Relaxed crystal structures

SbAs3Se6 (P1), relaxed in r2SCAN+D4:
{"group": "P1", "cell": {"a": 12.298, "b": 10.152, "c": 4.372, "alpha": 89.58, "beta": 90.53, "gamma": 90.19}, "sites": [["Sb", "1a", 0.261, 0.192, 0.89], ["Sb", "1a", 0.4977, 0.3443, 0.3757], ["As", "1a", 0.238, 0.7045, 0.5948], ["As", "1a", 0.7391, 0.8106, 0.0896], ["As", "1a", 0.7711, 0.3101, 0.3248], ["As", "1a", 0.015, 0.8284, 0.0947], ["As", "1a", 0.5149, 0.6909, 0.5964], ["As", "1a", 0.9868, 0.1855, 0.8213], ["Se", "1a", 0.4079, 0.121, 0.4958], ["Se", "1a", 0.102, 0.628, 0.952], ["Se", "1a", 0.604, 0.8901, 0.4413], ["Se", "1a", 0.9042, 0.3878, -0.0355], ["Se", "1a", 0.3456, 0.4226, -0.0106], ["Se", "1a", 0.1545, 0.9109, 0.4471], ["Se", "1a", 0.6543, 0.6051, 0.9457], ["Se", "1a", 0.8497, 0.1019, 0.4684], ["Se", "1a", 0.1185, 0.3051, 0.5134], ["Se", "1a", 0.3811, 0.8053, 0.909], ["Se", "1a", 0.8813, 0.7094, 0.4057], ["Se", "1a", 0.6292, 0.211, 0.013]]}

SbSe7I (P-1), relaxed in r2SCAN+D4:
{"group": "P-1", "cell": {"a": 11.493, "b": 12.188, "c": 4.279, "alpha": 89.55, "beta": 94.93, "gamma": 109.4}, "sites": [["Sb", "2i", 0.1272, 0.1185, 0.3116], ["Se", "2i", 0.8858, 0.0405, 0.2287], ["I", "2i", 0.1134, 0.2999, 0.7559], ["Se", "2i", 0.8082, 0.4113, 0.896], ["Se", "2i", 0.6514, 0.4694, 0.6275], ["Se", "2i", 0.4705, 0.3436, 0.8219], ["Se", "2i", 0.4394, 0.1633, 0.5668], ["Se", "2i", 0.5993, 0.1082, 0.8426], ["Se", "2i", 0.7756, 0.2328, 0.6376]]}

SbSe2I7 (P21/m), relaxed in r2SCAN+D4:
{"group": "P2_1/m", "cell": {"a": 14.164, "b": 4.044, "c": 15.65, "beta": 118.3}, "sites": [["Sb", "2e", 0.0768, 0.25, 0.1627], ["I", "2e", 0.8951, 0.75, 0.052], ["I", "2e", 0.2559, 0.75, 0.2476], ["I", "2e", 1.0457, 0.25, 0.322], ["I", "2e", 0.5996, 0.75, 0.4476], ["Se", "2e", 0.7251, 0.25, 0.424], ["I", "2e", 0.8483, 0.75, 0.3996], ["I", "2e", 0.4358, 0.25, 0.1509], ["Se", "2e", 0.5684, 0.75, 0.1406], ["I", "2e", 0.7008, 0.25, 0.1314]]}

SbSe2Br7 (P21/m), relaxed in r2SCAN+D4:
{"group": "P2_1/m", "cell": {"a": 12.989, "b": 3.774, "c": 14.713, "beta": 117.55}, "sites": [["Sb", "2e", 0.0859, 0.25, 0.17], ["Br", "2e", 0.9042, 0.75, 0.0635], ["Br", "2e", 0.2625, 0.75, 0.265], ["Br", "2e", 0.0417, 0.25, 0.3176], ["Br", "2e", 0.5962, 0.75, 0.447], ["Se", "2e", 0.7245, 0.25, 0.4264], ["Br", "2e", 0.8513, 0.75, 0.4052], ["Br", "2e", 0.4257, 0.25, 0.1436], ["Se", "2e", 0.5644, 0.75, 0.1409], ["Br", "2e", 0.7025, 0.25, 0.1392]]}

SbSe2Br7 (P-1), relaxed in r2SCAN+D4:
{"group": "P-1", "cell": {"a": 12.774, "b": 4.13, "c": 14.589, "alpha": 86.47, "beta": 117.46, "gamma": 91.46}, "sites": [["Sb", "2i", 0.0846, 0.241, 0.1665], ["Br", "2i", 0.905, 0.8397, 0.0684], ["Br", "2i", 0.2577, 0.8177, 0.2545], ["Br", "2i", 0.0474, 0.2449, 0.3198], ["Br", "2i", 0.6012, 0.6974, 0.4476], ["Se", "2i", 0.7344, 0.3627, 0.4273], ["Br", "2i", 0.859, 0.7381, 0.3987], ["Br", "2i", 0.4266, 0.2783, 0.1509], ["Se", "2i", 0.5642, 0.6464, 0.139], ["Br", "2i", 0.7059, 0.2981, 0.1381]]}

Y3SbSe6 (P21/m), relaxed in r2SCAN+D4:
{"group": "P2_1/m", "cell": {"a": 12.47, "b": 4.089, "c": 12.254, "beta": 110.91}, "sites": [["Sb", "2e", 0.1317, 0.25, 0.1299], ["Y", "2e", 0.451, 0.25, 0.1241], ["Y", "2e", 0.0326, 0.75, 0.3673], ["Y", "2e", 0.6896, 0.75, 0.3726], ["Se", "2e", 0.9698, 0.75, 0.1228], ["Se", "2e", 0.2844, 0.75, 0.1077], ["Se", "2e", 0.6109, 0.75, 0.1267], ["Se", "2e", 0.1905, 0.25, 0.3756], ["Se", "2e", 0.5437, 0.25, 0.3693], ["Se", "2e", 0.8715, 0.25, 0.3791]]}

Y3SbSe6 (Pm), relaxed in r2SCAN+D4:
{"group": "Pm", "cell": {"a": 12.595, "b": 4.067, "c": 12.201, "beta": 110.03}, "sites": [["Sb", "1a", 0.117, 0, 0.122], ["Sb", "1b", 0.8443, 0.5, 0.8605], ["Y", "1b", 0.2066, 0.5, 0.8728], ["Y", "1a", 0.4656, 0, 0.1202], ["Y", "1b", 0.0336, 0.5, 0.3816], ["Y", "1b", 0.7084, 0.5, 0.3624], ["Y", "1a", 0.2936, 0, 0.6239], ["Y", "1a", 0.6098, 0, 0.6158], ["Se", "1a", 0.0462, 0, 0.8813], ["Se", "1a", 0.3623, 0, 0.8712], ["Se", "1a", 0.7061, 0, 0.8711], ["Se", "1b", 0.9687, 0.5, 0.126], ["Se", "1b", 0.2971, 0.5, 0.1201], ["Se", "1b", 0.6158, 0.5, 0.1229], ["Se", "1a", 0.1873, 0, 0.3788], ["Se", "1a", 0.5536, 0, 0.3708], ["Se", "1a", 0.8736, 0, 0.3793], ["Se", "1b", 0.1367, 0.5, 0.6273], ["Se", "1b", 0.4532, 0.5, 0.6214], ["Se", "1b", 0.7704, 0.5, 0.6232]]}

La3SbSe6 (Pm), relaxed in r2SCAN+D4:
{"group": "Pm", "cell": {"a": 13.578, "b": 4.303, "c": 12.656, "beta": 111.61}, "sites": [["Sb", "1a", 0.113, 0, 0.118], ["Sb", "1b", 0.8511, 0.5, 0.8639], ["La", "1b", 0.1789, 0.5, 0.8579], ["La", "1a", 0.4431, 0, 0.1236], ["La", "1b", 0.0191, 0.5, 0.3649], ["La", "1b", 0.7057, 0.5, 0.368], ["La", "1a", 0.2924, 0, 0.6171], ["La", "1a", 0.6099, 0, 0.6285], ["Se", "1a", 0.0298, 0, 0.8802], ["Se", "1a", 0.3322, 0, 0.8669], ["Se", "1a", 0.7323, 0, 0.8852], ["Se", "1b", 0.9767, 0.5, 0.1129], ["Se", "1b", 0.2729, 0.5, 0.1137], ["Se", "1b", 0.5864, 0.5, 0.1257], ["Se", "1a", 0.171, 0, 0.3658], ["Se", "1a", 0.557, 0, 0.3784], ["Se", "1a", 0.8649, 0, 0.3701], ["Se", "1b", 0.1389, 0.5, 0.6129], ["Se", "1b", 0.4535, 0.5, 0.6293], ["Se", "1b", 0.7637, 0.5, 0.6302]]}
